Relaxed surfaces of Pt2Si (I4/mmm)

Miller indices refer to the conventional cell with roughly a = 3.9 Å, c = 6.0 Å. A slab's termination, or an adsorbate's site, needn't be the most stable one. Unless it was free, the lattice is the bulk crystal's, which may come from another functional.

A (101) slab (6 Pt and 3 Si atoms), relaxed in RPBE:
9
Lattice="3.9912 0 0 -1.9956 3.6222 0 0 0 22.5472" pbc="T T F"
Pt 0 0.492 7.355
Si 1.996 1.714 7.879
Pt 0 2.89 8.819
Pt 1.996 1.638 10.431
Si 0 2.846 11.274
Pt 0 0.433 12.117
Pt 0 2.803 13.728
Si 0 0.356 14.668
Pt 1.996 1.579 15.193

A (101) slab with C added as an adsorbate (1 C, 18 Pt and 9 Si atoms), relaxed in RPBE with the first 15 atoms held:
28
Lattice="-5.9869 3.6222 0 -5.9869 -3.6222 0 0 0 22.5472" pbc="T T F"
Pt -5.987 -3.131 6.105
Pt -7.982 0.492 6.105
Pt -3.991 0.492 6.105
Si -7.982 -1.908 6.629
Si -3.991 -1.908 6.629
Si -5.987 1.714 6.629
Pt -9.978 -0.732 7.569
Pt -5.987 -0.732 7.569
Pt -1.996 -0.732 7.569
Pt -7.982 -1.984 9.181
Pt -3.991 -1.984 9.181
Pt -5.987 1.638 9.181
Si -9.978 -0.776 10.024
Si -5.987 -0.776 10.024
Si -1.996 -0.776 10.024
Pt -5.987 -3.194 10.865
Pt -7.997 0.475 10.851
Pt -3.977 0.475 10.851
Pt -5.987 -0.786 12.349
Pt -9.919 -0.672 12.526
Pt -2.055 -0.673 12.526
Si -5.987 -3.359 13.371
Si -8.272 0.758 13.533
Si -3.703 0.757 13.532
Pt -5.987 1.522 13.781
Pt -7.845 -1.449 14.279
Pt -4.13 -1.449 14.28
C -5.987 -2.085 14.729

A (101) slab with C added as an adsorbate (1 C, 18 Pt and 9 Si atoms), relaxed in RPBE with the first 15 atoms held:
28
Lattice="-5.9869 3.6222 0 -5.9869 -3.6222 0 0 0 22.5472" pbc="T T F"
Pt -5.987 -3.131 6.105
Pt -7.982 0.492 6.105
Pt -3.991 0.492 6.105
Si -7.982 -1.908 6.629
Si -3.991 -1.908 6.629
Si -5.987 1.714 6.629
Pt -9.978 -0.732 7.569
Pt -5.987 -0.732 7.569
Pt -1.996 -0.732 7.569
Pt -7.982 -1.984 9.181
Pt -3.991 -1.984 9.181
Pt -5.987 1.638 9.181
Si -9.978 -0.776 10.024
Si -5.987 -0.776 10.024
Si -1.996 -0.776 10.024
Pt -6.007 -3.219 10.849
Pt -8.028 0.432 10.855
Pt -3.952 0.433 10.858
Pt -5.992 -0.79 12.331
Pt -2.017 -0.963 12.584
Pt -10.185 -0.886 12.555
Si -3.842 0.459 13.338
Si -8.383 0.373 13.439
Pt -7.811 -2.051 13.84
Si -6.14 3.39 13.952
Pt -4.504 -2.199 14.174
Pt -6.357 1.048 14.386
C -4.864 -0.279 14.708

A (101) slab (18 Pt and 9 Si atoms), relaxed in RPBE with the first 15 atoms held:
27
Lattice="-5.9869 3.6222 0 -5.9869 -3.6222 0 0 0 22.5472" pbc="T T F"
Pt -5.987 -3.131 6.105
Pt -7.982 0.492 6.105
Pt -3.991 0.492 6.105
Si -7.982 -1.908 6.629
Si -3.991 -1.908 6.629
Si -5.987 1.714 6.629
Pt -9.978 -0.732 7.569
Pt -5.987 -0.732 7.569
Pt -1.996 -0.732 7.569
Pt -7.982 -1.984 9.181
Pt -3.991 -1.984 9.181
Pt -5.987 1.638 9.181
Si -9.978 -0.776 10.024
Si -5.987 -0.776 10.024
Si -1.996 -0.776 10.024
Pt -5.987 -3.187 10.863
Pt -7.983 0.435 10.863
Pt -3.991 0.435 10.863
Pt -9.978 -0.821 12.475
Pt -5.987 -0.821 12.475
Pt -1.996 -0.821 12.475
Si -5.987 -3.264 13.414
Si -7.983 0.358 13.412
Si -3.991 0.358 13.412
Pt -7.982 -2.039 13.939
Pt -3.991 -2.039 13.939
Pt -5.987 1.582 13.939

A (101) slab with CH3 added as an adsorbate (1 C, 3 H, 18 Pt and 9 Si atoms), relaxed in RPBE with the first 15 atoms held:
31
Lattice="-5.9869 3.6222 0 -5.9869 -3.6222 0 0 0 22.5472" pbc="T T F"
Pt -5.987 -3.131 6.105
Pt -7.982 0.492 6.105
Pt -3.991 0.492 6.105
Si -7.982 -1.908 6.629
Si -3.991 -1.908 6.629
Si -5.987 1.714 6.629
Pt -9.978 -0.732 7.569
Pt -5.987 -0.732 7.569
Pt -1.996 -0.732 7.569
Pt -7.982 -1.984 9.181
Pt -3.991 -1.984 9.181
Pt -5.987 1.638 9.181
Si -9.978 -0.776 10.024
Si -5.987 -0.776 10.024
Si -1.996 -0.776 10.024
Pt -5.997 -3.192 10.862
Pt -7.972 0.43 10.862
Pt -3.991 0.439 10.857
Pt -5.936 -0.856 12.471
Pt -2.046 -0.857 12.472
Pt -9.978 -0.756 12.46
Si -5.944 -3.231 13.459
Si -3.991 0.308 13.454
Si -8.023 0.39 13.456
Pt -7.99 -2.039 13.858
Pt -5.978 1.584 13.859
Pt -3.991 -2.036 14.261
C -3.987 -2.208 16.374
H -9.986 0.356 16.665
H -4.878 -1.701 16.765
H -3.078 -1.722 16.755
